Relaxed structures: amorphous SiO2/HfO2 with an oxide layer of 75% Th and 25% Zr

Each slab has the added oxide between SiO2 below and HfO2 above. Learned potentials melted, quenched and relaxed it. DFT then relaxed only its middle, for up to 12 steps.

A slab (Hf24O112Si24Th6Zr2), relaxed in r2SCAN:
168
Lattice="10.5 0 0 0 10.5 0 0 0 30" pbc="T T F"
O 1.002 2.716 5.49
O 2.278 7.878 5.512
O 2.104 0.169 5.553
O 9.487 4.816 5.608
O 1.642 5.239 5.619
O 3.65 2.209 5.756
O 10.461 9.365 5.815
Si 0.465 4.179 6.033
Si 2.14 1.703 6.105
Si 1.547 9.244 6.094
O 4.192 6.049 6.198
Si 2.596 6.413 6.217
O 9.032 7.354 6.198
O 7.857 9.764 6.161
O 6.905 5.936 6.256
O 5.622 3.816 6.355
O 6.033 1.217 6.527
Si 8.516 5.862 6.469
Si 9.152 8.893 6.627
Si 4.952 2.414 6.703
Si 5.515 5.344 6.87
Si 6.982 0.121 7.229
O 0.287 3.91 7.623
O 2.01 1.713 7.741
O 1.738 9.137 7.698
O 2.138 6.531 7.772
O 8.753 5.523 8.033
O 6.092 9.52 8.059
O 8.085 0.843 8.213
O 4.447 2.524 8.254
O 9.304 9.105 8.262
O 5.449 5.414 8.506
O 3.814 0.083 8.621
Si 2.284 7.912 8.594
Si 9.769 4.477 8.723
Si 3.244 1.565 8.783
O 3.886 8.082 8.843
Si 4.805 9.402 9.03
Si 8.912 10.326 9.269
O 8.673 3.557 9.533
O 0.347 5.068 9.869
O 1.478 7.444 9.88
Si 4.883 5.319 10.035
O 10.313 0.126 10.078
O 3.208 5.272 10.15
O 2.837 1.971 10.253
Si 1.665 5.889 10.427
O 7.842 10.086 10.474
O 5.916 4.109 10.585
O 5.26 9.29 10.559
Si 7.51 3.586 10.709
O 5.315 6.599 10.973
O 7.52 2.076 11.27
Si 4.825 8.075 11.552
O 3.223 8.143 11.688
Si 0.175 10.393 11.694
Si 7.792 0.553 11.809
Si 2.377 2.11 11.828
O 8.052 4.621 11.82
O 1.365 3.363 11.986
O 1.393 6.281 12.012
O 1.443 0.779 12.097
O 0.628 8.867 12.105
O 9.289 0.375 12.429
Si 1.847 7.844 12.511
O 3.62 2.146 12.812
O 6.646 0.206 12.877
O 5.614 8.295 12.903
Th 10.15 4.177 13.09
Zr 6.474 5.131 13.299
O 4.523 5.157 13.592
Si 5.962 9.57 13.883
O 6.761 3.344 14.01
O 2.254 7.862 14.07
O 6.926 6.58 14.436
O 9.901 2.562 14.523
O 1.002 5.32 14.54
O 4.624 10.089 14.604
O 8.868 5.021 14.679
Th 4.753 2.119 14.8
O 7.134 9.103 14.918
Th 3.229 5.792 15.226
Si 7.536 7.658 15.472
O 3.012 3.66 15.594
O 9.081 7.66 15.645
O 2.92 1.075 15.675
O 6.538 1.382 15.884
Zr 10.183 6.055 15.893
Th 1.157 2.377 16
Th 2.74 9.444 16.023
Th 7.868 3.099 16.064
O 5.727 3.945 16.371
O 4.106 7.583 16.375
O 1.24 7.329 16.575
O 0.66 0.268 16.681
O 0.038 4.278 16.844
O 6.901 7.283 16.839
Hf 5.428 7.839 17.925
O 4.354 9.709 17.905
O 7.68 4.743 18.01
O 4.493 2.264 18.222
O 7.063 2.225 18.334
O 9.788 2.231 18.276
O 1.746 2.384 18.345
O 1.917 9.307 18.348
Hf 5.713 3.987 18.397
O 4.938 5.869 18.416
O 6.841 9.432 18.38
O 2.034 5.667 18.49
Hf 5.727 0.665 18.601
Hf 0.864 7.509 18.57
Hf 0.407 0.415 18.704
O 9.932 6.105 18.746
Hf 0.493 4.112 18.85
O 9.89 8.945 18.817
Hf 8.209 5.584 19.744
Hf 3.163 2.348 19.836
O 4.39 7.779 19.833
Hf 8.399 2.29 19.854
Hf 3.427 5.861 19.898
Hf 8.184 9.332 19.852
Hf 3.238 9.421 19.896
O 4.296 4.031 20.02
O 9.439 0.523 20.088
O 4.347 0.588 20.137
O 9.521 4.011 20.202
O 7.406 7.446 20.211
O 1.766 0.544 20.286
O 6.976 0.579 20.323
O 6.95 4.011 20.327
O 1.865 7.562 20.343
O 1.804 3.96 20.407
O 2.978 2.281 21.995
O 8.225 2.276 21.983
O 2.981 5.778 22.002
O 8.228 5.783 21.985
O 2.978 9.273 21.995
O 8.226 9.275 21.989
O 0.454 2.279 22.184
O 5.698 2.269 22.183
O 0.455 5.776 22.189
O 5.704 5.772 22.192
O 0.453 9.277 22.183
O 5.702 9.27 22.189
Hf 1.569 0.526 22.474
Hf 6.816 0.522 22.472
Hf 1.572 4.027 22.483
Hf 6.815 4.021 22.467
Hf 1.572 7.526 22.48
Hf 6.821 7.522 22.477
Hf 4.234 2.268 23.58
Hf 9.481 2.276 23.569
Hf 4.237 5.769 23.585
Hf 9.482 5.776 23.572
Hf 4.234 9.268 23.58
Hf 9.484 9.276 23.572
O 2.942 0.525 23.946
O 8.19 0.532 23.941
O 8.19 4.028 23.934
O 0.131 0.526 23.997
O 5.385 0.518 24.005
O 0.13 4.025 24.004
O 2.942 4.021 23.958
O 5.386 4.016 24.002
O 0.131 7.528 23.998
O 2.942 7.528 23.957
O 5.386 7.518 24.007
O 8.191 7.527 23.951

A slab (Hf24O112Si24Th6Zr2), relaxed in r2SCAN:
168
Lattice="10.5 0 0 0 10.5 0 0 0 29" pbc="T T F"
O 3.56 4.599 5.133
O 1.228 3.155 5.336
O 6.222 5.467 5.387
O 5.62 2.829 5.459
O 1.014 5.761 5.486
O 0.452 0.403 5.73
O 6.392 0.08 5.844
Si 5.069 4.354 5.779
Si 2.032 4.522 5.785
O 8.871 6.285 5.801
O 6.923 8.059 5.908
O 0.21 8.219 5.991
Si 7.275 6.494 6.142
Si 0.953 1.858 6.297
Si 10.4 6.647 6.287
Si 6.131 1.59 6.411
Si 7.186 9.444 6.723
Si 10.399 9.663 6.663
O 8.786 9.761 6.833
O 2.431 1.623 6.906
O 7.603 1.926 6.97
O 10.278 2.245 7.351
O 4.848 4.446 7.386
O 2.263 4.556 7.397
O 5.017 1.381 7.564
O 8.531 4.134 7.726
O 7.056 6.276 7.733
Si 8.781 2.547 7.858
O 0.083 6.417 7.897
Si 3.51 1.493 8.098
O 0.661 9.747 8.109
O 6.623 9.384 8.258
Si 3.548 4.322 8.355
Si 7.683 5.137 8.664
O 3.064 0.186 8.908
O 3.448 2.837 9.003
Si 1.477 0.048 9.322
O 8.677 2.065 9.422
O 6.522 4.329 9.432
Si 10.398 5.74 9.361
O 0.533 4.245 9.465
O 3.522 5.366 9.585
O 8.797 5.722 9.675
O 1.07 1.595 9.757
Si 6.446 9.371 9.878
O 6.962 0.343 10.271
Si 0.93 3.054 10.521
O 7.165 8.047 10.546
O 4.956 9.383 10.53
O 0.496 6.656 10.561
O 1.348 9.589 10.594
Si 7.953 1.493 10.787
Si 6.411 4.139 11.026
Si 3.43 4.82 11.105
O 2.321 3.627 11.289
O 4.833 3.983 11.418
O 7.141 2.774 11.475
O 10.38 2.972 11.701
O 7.06 5.455 11.664
Si 7.393 7.059 11.843
O 4.008 1.101 11.933
Si 4.481 10.069 11.943
O 8.705 0.794 12.021
Si 0.04 6.934 12.095
O 3.314 5.95 12.216
Si 1.636 9.493 12.188
O 8.951 7.171 12.262
O 3.221 9.094 12.411
O 0.819 8.198 12.725
O 1.196 0.323 12.939
O 0.477 5.684 13.01
O 6.394 7.387 13.055
O 5.581 9.879 13.115
Th 10.074 1.748 13.534
Th 3.855 2.663 13.533
Th 4.435 6.918 13.878
O 5.243 4.739 14.08
O 5.693 1.967 14.319
O 9.199 4.146 14.258
Zr 6.931 0.084 14.417
Si 0.117 4.915 14.374
O 1.191 3.658 14.493
O 8.148 1.653 14.741
O 8.174 8.993 14.714
Th 7.042 3.776 15.015
O 2.918 1.178 15.063
O 3.279 8.587 15.324
O 0.156 6.002 15.62
O 0.192 1.325 15.823
O 3.244 6.071 15.751
O 3.604 3.408 15.937
O 7.523 5.991 15.989
Zr 8.785 7.655 15.972
Hf 1.781 2.525 16.136
O 0.129 8.595 16.119
Hf 1.831 7.513 16.24
O 6.16 10.195 16.196
Th 3.88 10.376 16.702
O 5.921 4.058 17.035
Hf 4.025 4.84 17.205
O 8.402 9.025 17.584
Th 10.477 10.455 17.604
O 1.415 3.784 17.676
O 2.061 1.256 17.778
O 8.866 4 17.802
O 2.183 8.917 17.79
O 5.342 1.365 17.942
O 8.55 1.182 17.988
O 1.677 6.402 17.968
O 5.354 6.354 17.969
O 8.985 6.585 17.99
Hf 7.202 5.331 18.067
Hf 0.018 5.135 18.334
Hf 6.864 10.464 18.258
O 4.995 9.271 18.377
O 3.699 3.856 18.975
Hf 1.824 2.549 19.437
Hf 8.733 2.631 19.417
O 0.014 9.022 19.431
Hf 5.245 2.587 19.479
O 6.963 3.813 19.482
Hf 5.391 7.714 19.478
Hf 1.702 7.774 19.468
Hf 8.778 7.973 19.493
O 0.12 1.343 19.762
O 0.024 3.836 19.807
O 7.097 9.071 19.754
O 7.144 6.526 19.869
O 7 1.299 19.968
O 3.512 1.486 20.037
O 0.081 6.532 19.968
O 3.537 7.013 19.965
O 1.796 2.521 21.603
O 5.298 2.525 21.6
O 8.79 2.528 21.604
O 1.812 7.77 21.596
O 5.305 7.774 21.596
O 8.797 7.775 21.603
O 1.804 5.243 21.796
O 5.304 5.246 21.798
O 8.804 5.249 21.806
O 1.8 10.495 21.792
O 5.304 10.498 21.791
O 8.802 10.498 21.794
Hf 0.051 1.111 22.085
Hf 3.552 1.112 22.081
Hf 7.052 1.117 22.083
Hf 0.056 6.359 22.086
Hf 3.555 6.362 22.082
Hf 7.052 6.365 22.088
Hf 1.802 3.775 23.188
Hf 5.301 3.775 23.188
Hf 8.799 3.776 23.193
Hf 1.806 9.023 23.181
Hf 5.305 9.027 23.18
Hf 8.803 9.028 23.186
O 0.046 2.479 23.559
O 3.551 2.481 23.555
O 7.045 2.483 23.561
O 0.056 4.921 23.618
O 3.55 4.925 23.614
O 7.05 4.926 23.618
O 0.061 7.729 23.553
O 3.559 7.732 23.554
O 7.049 7.734 23.56
O 0.054 10.17 23.611
O 3.553 10.174 23.606
O 7.055 10.177 23.608

A slab (Hf24O112Si24Th6Zr2), relaxed in r2SCAN:
168
Lattice="10.5 0 0 0 10.5 0 0 0 30" pbc="T T F"
O 8.038 7.598 5.472
O 9.515 9.741 5.495
O 1.297 8.131 5.558
O 1.598 0.231 5.722
O 1.614 5.299 5.675
O 8.597 4.931 5.858
O 2.584 2.646 5.971
O 6.602 9.758 5.951
Si 8.099 9.102 6.102
Si 0.568 9.525 6.055
O 4.185 0.449 6.433
Si 8.619 6.443 6.436
Si 1.216 6.733 6.398
O 0.085 3.268 6.47
Si 1.607 3.85 6.479
Si 2.69 1.112 6.554
O 10.165 6.702 6.838
Si 9.147 3.828 6.933
O 7.977 2.748 7.099
Si 5.559 10.349 7.091
O 2.138 6.81 7.733
O 8.351 9.051 7.714
O 0.426 9.484 7.681
O 6.371 1.012 7.838
O 7.773 6.522 7.809
O 2.039 4.202 7.998
O 2.243 1.185 8.124
O 9.152 0.88 8.299
Si 7.746 1.691 8.295
O 5.19 9.317 8.323
O 9.245 4.48 8.441
Si 9.56 9.828 8.469
Si 2.451 5.575 8.746
Si 8.066 5.465 8.989
O 4.051 5.562 8.991
O 6.657 4.666 9.068
Si 2.494 1.216 9.704
O 7.477 2.19 9.819
Si 5.338 5.123 9.905
Si 5.095 9.823 9.881
O 3.835 0.361 10.028
O 9.817 9.378 9.976
O 1.65 5.806 10.168
O 2.714 2.724 10.252
O 1.181 0.712 10.539
O 8.494 5.912 10.473
O 4.76 8.431 10.597
O 6.45 10.436 10.578
O 5.963 6.338 10.786
O 4.861 3.993 11.001
Si 7.412 1.192 11.12
Si 10.316 10.46 11.088
O 8.994 0.839 11.357
Si 3.451 3.344 11.548
Si 7.407 6.466 11.549
Si 1.903 5.962 11.784
O 2.982 7.154 11.966
O 7.943 7.842 12.109
Si 4.24 8.11 12.079
O 2.607 4.558 12.237
O 0.403 9.662 12.351
O 6.749 1.734 12.485
O 4.003 9.598 12.648
O 3.699 2.275 12.71
O 7.09 5.529 12.904
O 0.813 6.219 12.963
O 5.29 7.502 13.209
Th 2.278 0.369 13.484
O 0.474 1.564 13.671
Th 9.573 8.335 13.718
O 8.257 9.987 13.819
Si 6.278 6.441 14.035
Th 5.784 3.16 14.091
Th 6.148 9.901 14.11
O 1.379 8.833 14.665
O 7.287 7.429 14.802
O 5.071 1.275 14.873
Zr 1.603 5.395 14.947
O 5.546 5.376 14.957
O 0.469 3.795 15.063
Si 0.53 2.183 15.176
O 3.763 9.613 15.188
O 3.116 4.363 15.496
O 3.129 6.947 15.515
O 2.007 1.493 15.612
O 7.346 3.147 15.553
Si 2.675 8.48 15.613
O 9.379 8.566 15.941
O 9.869 1.735 16.189
O 6.376 9.627 16.236
O 0.662 6.267 16.557
Th 3.842 0.813 16.926
Zr 7.526 8.12 16.858
Hf 8.418 2.671 17.13
O 2.289 8.928 17.123
Th 4.264 5.328 17.227
O 4.793 2.859 17.255
Hf 0.281 8.532 17.382
O 6.023 6.966 17.566
O 9.152 7.22 18.141
O 10.437 10.267 18.134
O 7.488 1.323 18.215
O 9.738 3.845 18.279
O 2.08 4.576 18.436
Hf 0.311 5.544 18.447
O 7.284 3.902 18.689
O 7.416 8.921 18.74
O 2.386 0.773 18.792
O 5.043 0.639 18.905
O 3.889 6.952 18.964
Hf 5.659 2.673 19.135
O 0.902 7.505 19.073
O 4.601 4.439 19.353
Hf 5.701 7.941 19.478
Hf 0.5 0.541 19.842
Hf 7.832 0.312 19.996
O 9.429 1.819 20.094
Hf 8.62 3.723 20.138
Hf 2.839 3.927 20.245
O 9.513 5.628 20.222
Hf 8.691 7.573 20.157
Hf 2.543 7.659 20.22
O 4.147 9.007 20.325
Hf 3.569 0.456 20.363
O 6.874 6.629 20.385
O 9.412 9.55 20.397
O 4.211 2.362 20.598
O 1.561 2.316 20.703
O 6.999 2.286 20.72
O 1.689 9.578 20.73
O 1.915 5.766 20.772
O 6.644 9.403 20.841
O 2.872 0.607 22.363
O 8.122 0.607 22.367
O 2.869 4.107 22.365
O 8.122 4.107 22.369
O 2.872 7.607 22.361
O 8.124 7.606 22.367
O 0.343 0.607 22.555
O 5.594 0.607 22.559
O 0.342 4.108 22.559
O 5.592 4.105 22.558
O 0.343 7.608 22.558
O 5.596 7.606 22.558
Hf 1.458 2.358 22.846
Hf 1.457 5.859 22.845
Hf 6.709 5.855 22.849
Hf 1.459 9.357 22.844
Hf 6.71 9.357 22.849
Hf 6.71 2.357 22.851
Hf 4.122 0.605 23.948
Hf 9.375 0.606 23.95
Hf 4.121 4.105 23.949
Hf 4.122 7.606 23.946
Hf 9.372 4.106 23.953
Hf 9.373 7.607 23.951
O 2.827 2.359 24.321
O 8.078 2.359 24.326
O 2.826 5.861 24.32
O 8.076 5.858 24.325
O 2.828 9.36 24.318
O 8.078 9.359 24.324
O 0.02 2.355 24.372
O 5.269 2.356 24.376
O 0.019 5.857 24.374
O 5.267 5.855 24.371
O 0.02 9.357 24.371
O 5.269 9.355 24.371

A slab (Hf24O112Si24Th6Zr2), relaxed in r2SCAN:
168
Lattice="10.5 0 0 0 10.5 0 0 0 30" pbc="T T F"
O 3.55 8.438 5.404
O 6.117 7.909 5.466
O 8.722 7.001 5.637
O 0.806 8.001 5.599
O 2.307 5.9 5.846
Si 2.321 7.546 6.026
O 5.354 0.035 6.064
O 6.654 5.325 6.107
Si 4.986 8.916 6.091
Si 7.18 6.887 6.197
O 6.625 2.439 6.468
Si 10.06 7.42 6.503
O 7.717 10.283 6.932
Si 6.469 0.862 6.988
O 0.992 3.598 7.04
Si 6.401 3.985 7.049
Si 1.484 5.181 7.094
O 0.138 6.085 7.264
O 4.889 4.062 7.619
O 2.421 7.739 7.641
O 9.618 8.591 7.555
O 7.299 7.582 7.682
O 4.834 8.659 7.697
Si 8.091 9.01 7.92
O 7.447 4.266 8.248
O 2.571 5.163 8.32
Si 1.266 2.675 8.374
O 0.709 1.144 8.487
Si 3.432 8.661 8.492
O 2.777 10.134 8.484
O 6.251 1.048 8.613
O 2.889 2.609 8.565
Si 3.678 4.028 8.685
Si 1.557 0.147 9.425
O 7.728 9.406 9.413
O 0.642 3.494 9.628
Si 7.077 0.318 9.836
Si 7.428 4.635 9.863
O 3.641 8.072 9.929
O 0.661 9.481 10.068
O 4.051 4.289 10.234
O 8.775 5.391 10.284
O 6.197 5.58 10.327
O 8.388 1.104 10.369
O 2.037 0.963 10.704
O 7.379 3.337 10.859
O 9.953 7.504 10.889
O 6.09 10.498 11.043
Si 0.657 3.661 11.221
Si 4.92 5.191 11.282
Si 0.449 8.629 11.424
Si 8.4 2.253 11.496
Si 9.588 6.072 11.501
Si 3.466 7.946 11.509
O 0.441 5.184 11.675
O 9.874 2.838 11.793
O 4.168 6.545 11.818
O 4.198 1.545 11.904
O 1.897 8.029 11.932
Si 2.593 1.67 12.03
O 1.993 3.174 11.992
Si 4.983 0.158 12.186
O 4.052 9.31 12.161
O 5.307 4.444 12.64
O 10.374 9.228 12.819
O 7.977 1.597 12.931
O 8.975 6.268 12.988
O 2.126 0.892 13.345
O 5.578 0.161 13.651
O 7.961 3.755 14.338
O 1.445 5.84 14.289
O 3.436 7.733 14.349
Th 8.52 8.246 14.288
Si 8.367 2.176 14.412
O 6.513 6.902 14.432
Th 1.795 9.575 14.447
Th 5.877 4.683 14.756
O 9.918 2.126 14.859
Th 10.167 4.672 14.928
Si 2.582 6.559 15.134
O 4.786 2.652 15.169
Zr 5.623 0.876 15.525
Zr 5.272 8.146 15.469
O 6.871 9.338 15.479
O 10.207 9.43 15.507
O 7.61 1.417 15.628
O 3.713 5.5 15.632
O 9.498 6.936 15.727
O 4.057 9.876 15.887
O 1.8 7.547 16.22
O 1.703 0.444 16.259
O 1.221 3.694 16.51
O 9.287 4.484 16.858
Th 10.118 0.894 16.966
Th 3.426 3.57 17.128
O 5.677 4.366 17.107
O 5.451 7.38 17.197
Hf 0.011 7.927 17.242
O 4.982 1.191 17.48
Hf 3.185 10.4 17.722
O 9.434 9.425 18.014
Hf 0.167 4.392 18.246
O 2.601 1.733 18.447
O 1.574 9.261 18.401
O 2.156 5.157 18.48
O 10.168 6.425 18.51
O 9.966 2.403 18.635
O 7.129 2.526 18.896
O 7.36 6.147 18.862
O 4.485 9.409 18.929
O 7.029 9.541 18.87
Hf 6.177 4.473 19.039
Hf 5.868 7.83 19.063
Hf 6.011 0.766 19.21
O 4.311 3.694 19.343
O 4.845 6.21 19.766
O 9.754 4.407 20.14
Hf 2.952 5.813 20.24
O 10.062 0.229 20.29
Hf 8.662 2.589 20.282
Hf 8.836 6.24 20.267
Hf 1.098 9.384 20.346
Hf 8.531 9.493 20.261
Hf 3.137 2.267 20.394
O 4.763 1.22 20.542
O 9.917 8.017 20.503
O 7.498 0.78 20.774
O 7.334 4.184 20.796
O 2.074 7.55 20.758
O 7.294 7.748 20.785
O 2.06 0.592 20.852
O 2.151 4.07 20.883
O 3.334 2.429 22.474
O 8.583 2.427 22.473
O 3.335 5.918 22.473
O 8.583 5.923 22.472
O 3.337 9.419 22.468
O 8.589 9.421 22.472
O 0.804 2.422 22.663
O 6.054 2.424 22.666
O 0.805 5.921 22.663
O 6.056 5.921 22.669
O 0.809 9.422 22.671
O 6.06 9.42 22.661
Hf 7.173 0.673 22.949
Hf 1.921 0.673 22.953
Hf 1.924 4.173 22.955
Hf 7.173 4.173 22.955
Hf 1.924 7.67 22.951
Hf 7.176 7.671 22.954
Hf 4.586 2.422 24.059
Hf 9.835 2.422 24.057
Hf 4.586 5.92 24.06
Hf 9.837 5.921 24.058
Hf 4.589 9.419 24.052
Hf 9.836 9.421 24.06
O 3.289 0.674 24.424
O 8.537 0.675 24.425
O 3.291 4.179 24.433
O 8.541 4.179 24.43
O 3.293 7.672 24.423
O 8.543 7.674 24.43
O 0.48 0.673 24.482
O 5.731 0.669 24.474
O 0.484 4.169 24.481
O 5.735 4.168 24.484
O 0.486 7.669 24.48
O 5.736 7.673 24.481

A slab (Hf24O112Si24Th6Zr2), relaxed in r2SCAN:
168
Lattice="10.5 0 0 0 10.5 0 0 0 29" pbc="T T F"
O 10.174 3.996 5.024
O 0.719 6.55 5.092
O 10.313 9.225 5.185
O 7.575 3.194 5.326
O 9.475 1.37 5.415
O 2.319 4.42 5.403
O 6.128 1.006 5.502
Si 9.132 2.937 5.733
O 4.923 3.544 5.677
Si 0.816 5 5.656
Si 0.765 8.012 5.796
O 4.152 6.164 5.945
O 2.261 8.677 5.856
Si 6.217 2.586 6.003
Si 10.264 0.127 6.069
O 5.412 8.695 6.079
Si 3.755 4.588 6.175
O 3.888 0.28 6.255
O 1.303 0.606 6.285
Si 5.433 10.312 6.396
Si 2.505 10.096 6.658
Si 4.936 7.294 6.821
O 9.269 3.171 7.337
O 0.504 5.069 7.254
O 6.242 6.45 7.268
O 0.287 7.834 7.34
O 9.679 10.195 7.532
O 6.409 2.52 7.628
O 3.454 4.271 7.739
O 8.171 8.088 7.69
O 6.099 10.469 7.879
Si 9.75 4.507 8.122
O 4.032 7.667 8.125
Si 9.619 8.668 8.09
O 8.523 5.543 8.248
O 2.544 9.824 8.25
Si 7.463 6.754 8.261
Si 6.594 1.3 8.69
O 3.797 1.812 8.93
Si 3.397 3.424 9.138
Si 3.383 8.754 9.131
O 8.017 1.102 9.473
O 1.878 3.239 9.675
O 10.06 4.246 9.661
O 6.849 7.041 9.716
O 9.803 8.653 9.712
O 4.334 9.807 9.951
O 2.536 7.837 10.116
Si 4.183 0.897 10.225
O 5.855 1.461 10.2
O 4.349 4.057 10.251
Si 0.659 3.605 10.645
Si 7.424 1.198 11.001
Si 6.993 6.873 11.313
Si 9.828 8.344 11.32
O 10.417 2.387 11.427
O 3.682 1.308 11.643
O 0.579 7.338 11.703
O 8.559 7.317 11.666
Si 2.192 7.667 11.687
O 7.8 2.593 11.761
O 1.062 4.696 11.752
O 6.826 5.381 11.845
O 7.233 0.071 12.047
O 5.9 7.852 12.021
Th 5.229 3.826 12.326
O 2.925 6.347 12.322
O 9.888 9.486 12.408
O 2.589 8.983 12.469
Si 9.306 2.612 12.608
Si 2.121 5.057 12.924
O 3.069 3.804 13.214
O 9.516 3.969 13.392
O 9.152 1.336 13.57
Si 5.879 8.076 13.648
Th 3.485 0.102 13.719
O 5.298 1.857 13.732
O 1.543 1.173 13.896
Th 9.358 6.197 13.876
O 5.687 9.656 13.98
Zr 7.134 0.796 14.073
O 7.252 7.372 14.185
O 1.372 5.465 14.324
O 5.53 4.521 14.368
O 4.769 7.278 14.525
Th 0.005 10.048 14.644
O 10.474 7.725 14.958
O 7.351 2.572 15.104
O 2.2 9.118 15.25
O 8.089 5.309 15.413
O 8.129 10.154 15.37
Th 1.659 2.821 15.488
Hf 5.192 2.863 15.616
Zr 6.193 6.18 15.715
O 3.534 1.289 15.812
O 3.532 3.962 16.127
Th 2.186 7.101 16.052
O 0.445 1.142 16.282
O 5.941 0.989 16.44
Hf 8.241 3.63 16.587
O 10.322 3.834 16.594
O 6.115 4.169 16.953
O 4.376 6.499 17.038
O 6.821 7.588 17.016
Hf 7.592 0.042 17.271
O 0.234 6.713 17.465
O 9.499 9.772 17.621
Hf 4.332 0.479 17.662
O 8.482 1.802 17.69
O 3.627 9.017 17.785
O 8.544 5.023 18.019
O 2.222 5.227 17.99
O 4.135 2.451 18.123
Hf 4.216 4.662 18.145
Hf 10.476 1.129 18.434
Hf 0.218 4.751 18.397
Hf 5.315 7.818 18.367
O 6.032 9.843 18.361
O 1.985 0.499 18.644
Hf 9.964 8.121 18.578
O 1.04 2.892 18.88
O 5.881 5.882 19.101
O 1.077 8.327 19.55
Hf 2.83 2.297 19.743
Hf 7.8 5.609 19.77
O 8.63 7.382 19.777
Hf 2.753 9.295 19.759
O 3.981 0.568 20.022
O 3.858 4.02 20.036
O 9.835 0.559 20.094
O 9.586 4.506 20.109
O 4.189 7.901 20.074
O 2.846 2.384 21.796
O 8.097 2.386 21.801
O 2.838 5.87 21.799
O 8.088 5.87 21.801
O 2.845 9.374 21.798
O 8.097 9.374 21.799
O 0.12 2.376 21.991
O 5.371 2.379 21.994
O 0.114 5.872 21.995
O 5.364 5.878 22
O 0.121 9.371 21.987
O 5.367 9.375 21.994
Hf 4.256 0.629 22.282
Hf 9.507 0.623 22.281
Hf 4.25 4.127 22.286
Hf 9.497 4.123 22.287
Hf 4.25 7.625 22.286
Hf 9.502 7.622 22.283
Hf 1.588 2.375 23.379
Hf 6.839 2.378 23.383
Hf 1.583 5.871 23.383
Hf 6.834 5.876 23.387
Hf 1.587 9.371 23.379
Hf 6.837 9.375 23.381
O 2.878 0.627 23.747
O 8.13 0.628 23.748
O 0.44 0.621 23.806
O 5.69 0.627 23.809
O 0.433 4.122 23.813
O 2.874 4.124 23.757
O 5.683 4.127 23.815
O 8.124 4.127 23.762
O 0.436 7.624 23.811
O 2.875 7.623 23.754
O 5.686 7.63 23.816
O 8.127 7.623 23.752
